Relaxed structures from a DFT study of TiBr4 adsorbed on Al-terminated γ-TiAl(110)

They can include metastable forms and reference structures, such as a clean host or a free molecule. Learned potentials proposed many of the starting structures, and made any amorphous part.

A slab (Al48Br4Ti37), relaxed in rev-vdW-DF2 with the first 48 atoms held:
89
Lattice="12.1905 0 0 -4.0635 11.2331 0 0 0 27.5" pbc="T T F"
Al 0 1.404 6
Al 4.064 1.404 6
Al 8.127 1.404 6
Al 0 4.212 6
Al 4.064 4.212 6
Al 8.127 4.212 6
Al 0 7.021 6
Al 4.064 7.021 6
Al 8.127 7.021 6
Al 0 9.829 6
Al 4.064 9.829 6
Al 8.127 9.829 6
Ti 2.032 0 7.404
Ti 6.095 0 7.404
Ti 10.159 0 7.404
Ti 2.032 2.808 7.404
Ti 6.095 2.808 7.404
Ti 10.159 2.808 7.404
Ti -2.032 5.617 7.404
Ti 2.032 5.617 7.404
Ti 6.095 5.617 7.404
Ti -2.032 8.425 7.404
Ti 2.032 8.425 7.404
Ti 6.095 8.425 7.404
Al 0 1.404 8.808
Al 4.064 1.404 8.808
Al 8.127 1.404 8.808
Al 0 4.212 8.808
Al 4.064 4.212 8.808
Al 8.127 4.212 8.808
Al 0 7.021 8.808
Al 4.064 7.021 8.808
Al 8.127 7.021 8.808
Al 0 9.829 8.808
Al 4.064 9.829 8.808
Al 8.127 9.829 8.808
Ti 2.032 0 10.212
Ti 6.095 0 10.212
Ti 10.159 0 10.212
Ti 2.032 2.808 10.212
Ti 6.095 2.808 10.212
Ti 10.159 2.808 10.212
Ti -2.032 5.617 10.212
Ti 2.032 5.617 10.212
Ti 6.095 5.617 10.212
Ti -2.032 8.425 10.212
Ti 2.032 8.425 10.212
Ti 6.095 8.425 10.212
Al 0.002 1.405 11.631
Al 4.066 1.401 11.621
Al 8.123 1.401 11.622
Al 0.004 4.215 11.623
Al 4.061 4.216 11.622
Al 8.125 4.211 11.631
Al 0.009 7.037 11.645
Al 4.055 7.037 11.646
Al 8.127 7.009 11.624
Al 0.009 9.813 11.646
Al 4.054 9.813 11.646
Al 8.128 9.841 11.624
Ti 2.034 2.819 13.032
Ti 6.093 2.798 13.032
Ti 10.159 2.808 13.032
Ti -2.018 5.621 13.045
Ti 6.082 5.622 13.044
Ti -2.09 8.424 13.032
Ti 6.155 8.425 13.033
Ti -2.018 11.229 13.044
Ti 6.082 11.229 13.045
Ti 2.031 5.646 13.058
Ti 2.032 11.204 13.058
Ti 2.03 8.425 13.24
Al 4.058 1.417 14.334
Al 8.13 1.421 14.335
Al -0.004 4.195 14.335
Al 4.069 4.2 14.334
Al 0.003 1.398 14.35
Al 8.125 4.218 14.35
Al 8.126 7.008 14.384
Al 8.129 9.842 14.384
Al -0.085 7.015 14.483
Al 4.149 7.015 14.482
Al -0.086 9.835 14.482
Al 4.147 9.834 14.482
Ti 2.031 8.425 16.034
Br 0.283 6.706 16.944
Br 3.772 6.697 16.942
Br 3.779 10.143 16.944
Br 0.291 10.152 16.942

A slab (Al48Br4Ti37, net moment 0.5 μB), relaxed in rev-vdW-DF2 with the first 48 atoms held:
89
Lattice="12.1905 0 0 -4.0635 11.2331 0 0 0 27.5" pbc="T T F"
Al 0 1.404 6
Al 4.064 1.404 6
Al 8.127 1.404 6
Al 0 4.212 6
Al 4.064 4.212 6
Al 8.127 4.212 6
Al 0 7.021 6
Al 4.064 7.021 6
Al 8.127 7.021 6
Al 0 9.829 6
Al 4.064 9.829 6
Al 8.127 9.829 6
Ti 2.032 0 7.404
Ti 6.095 0 7.404
Ti 10.159 0 7.404
Ti 2.032 2.808 7.404
Ti 6.095 2.808 7.404
Ti 10.159 2.808 7.404
Ti -2.032 5.617 7.404
Ti 2.032 5.617 7.404
Ti 6.095 5.617 7.404
Ti -2.032 8.425 7.404
Ti 2.032 8.425 7.404
Ti 6.095 8.425 7.404
Al 0 1.404 8.808
Al 4.064 1.404 8.808
Al 8.127 1.404 8.808
Al 0 4.212 8.808
Al 4.064 4.212 8.808
Al 8.127 4.212 8.808
Al 0 7.021 8.808
Al 4.064 7.021 8.808
Al 8.127 7.021 8.808
Al 0 9.829 8.808
Al 4.064 9.829 8.808
Al 8.127 9.829 8.808
Ti 2.032 0 10.212
Ti 6.095 0 10.212
Ti 10.159 0 10.212
Ti 2.032 2.808 10.212
Ti 6.095 2.808 10.212
Ti 10.159 2.808 10.212
Ti -2.032 5.617 10.212
Ti 2.032 5.617 10.212
Ti 6.095 5.617 10.212
Ti -2.032 8.425 10.212
Ti 2.032 8.425 10.212
Ti 6.095 8.425 10.212
Al -0.005 1.39 11.643
Al 4.066 1.41 11.625
Al 8.128 1.407 11.635
Al -0.005 4.203 11.63
Al 4.065 4.213 11.633
Al 8.133 4.224 11.641
Al 0 7.019 11.633
Al 4.061 7.019 11.627
Al 0.002 9.831 11.628
Al 4.059 9.831 11.636
Al 8.133 7.03 11.653
Al 8.127 9.823 11.655
Ti 6.094 0.007 13.036
Ti 2.029 2.795 13.04
Ti 6.104 2.825 13.038
Ti 2.021 5.604 13.02
Ti 2.018 8.429 13.024
Ti 10.153 2.801 13.051
Ti -2.002 5.626 13.069
Ti 6.09 5.632 13.055
Ti -1.976 8.426 13.085
Ti 6.053 8.431 13.079
Ti -2.004 11.222 13.056
Ti 6.061 11.216 13.079
Al 4.081 1.427 14.345
Al 0.002 1.383 14.369
Al 8.11 1.412 14.373
Al 0.004 4.189 14.357
Al 4.052 4.215 14.36
Al 8.132 4.228 14.37
Al 0.052 7.015 14.449
Al 4.023 7.007 14.355
Al 8.137 7.035 14.378
Al 8.135 9.822 14.383
Al 0.036 9.845 14.454
Al 3.996 9.82 14.466
Br 0.883 6.71 17.218
Br -0.125 10.345 17.155
Br 3.765 9.55 17.285
Ti 1.565 8.865 18.078
Br 1.49 8.912 20.425

A slab (Al48Br4Ti37), relaxed in rev-vdW-DF2 with the first 48 atoms held:
89
Lattice="12.1905 0 0 -4.0635 11.2331 0 0 0 27.5" pbc="T T F"
Al 0 1.404 6
Al 4.064 1.404 6
Al 8.127 1.404 6
Al 0 4.212 6
Al 4.064 4.212 6
Al 8.127 4.212 6
Al 0 7.021 6
Al 4.064 7.021 6
Al 8.127 7.021 6
Al 0 9.829 6
Al 4.064 9.829 6
Al 8.127 9.829 6
Ti 2.032 0 7.404
Ti 6.095 0 7.404
Ti 10.159 0 7.404
Ti 2.032 2.808 7.404
Ti 6.095 2.808 7.404
Ti 10.159 2.808 7.404
Ti -2.032 5.617 7.404
Ti 2.032 5.617 7.404
Ti 6.095 5.617 7.404
Ti -2.032 8.425 7.404
Ti 2.032 8.425 7.404
Ti 6.095 8.425 7.404
Al 0 1.404 8.808
Al 4.064 1.404 8.808
Al 8.127 1.404 8.808
Al 0 4.212 8.808
Al 4.064 4.212 8.808
Al 8.127 4.212 8.808
Al 0 7.021 8.808
Al 4.064 7.021 8.808
Al 8.127 7.021 8.808
Al 0 9.829 8.808
Al 4.064 9.829 8.808
Al 8.127 9.829 8.808
Ti 2.032 0 10.212
Ti 6.095 0 10.212
Ti 10.159 0 10.212
Ti 2.032 2.808 10.212
Ti 6.095 2.808 10.212
Ti 10.159 2.808 10.212
Ti -2.032 5.617 10.212
Ti 2.032 5.617 10.212
Ti 6.095 5.617 10.212
Ti -2.032 8.425 10.212
Ti 2.032 8.425 10.212
Ti 6.095 8.425 10.212
Al -0.003 1.407 11.622
Al 4.062 1.403 11.631
Al 8.131 1.407 11.622
Al -0.009 4.229 11.646
Al 4.063 4.201 11.624
Al 8.136 4.228 11.645
Al -0.009 7.005 11.646
Al 4.064 7.032 11.624
Al 8.136 7.005 11.646
Al -0.004 9.826 11.623
Al 4.065 9.83 11.631
Al 8.13 9.826 11.622
Ti 6.095 -0.001 13.032
Ti 10.162 0.011 13.032
Ti 2.018 2.814 13.044
Ti 6.109 2.812 13.045
Ti 2.092 5.617 13.034
Ti 6.038 5.616 13.032
Ti 2.018 8.42 13.046
Ti 6.109 8.421 13.044
Ti -2.034 11.223 13.032
Ti 10.158 2.837 13.058
Ti -2.032 8.396 13.058
Ti 10.156 5.616 13.24
Al 0.005 1.392 14.334
Al 4.061 1.41 14.35
Al 8.123 1.386 14.335
Al 0.003 9.847 14.336
Al 4.066 9.823 14.35
Al 8.122 9.842 14.334
Al 4.064 4.199 14.384
Al 4.066 7.034 14.384
Al 0.084 4.207 14.481
Al 8.043 4.206 14.482
Al 0.083 7.026 14.482
Al 8.041 7.028 14.482
Ti -2.033 5.617 16.035
Br -0.29 3.892 16.942
Br 8.412 3.895 16.944
Br -0.287 7.338 16.944
Br 8.415 7.341 16.944
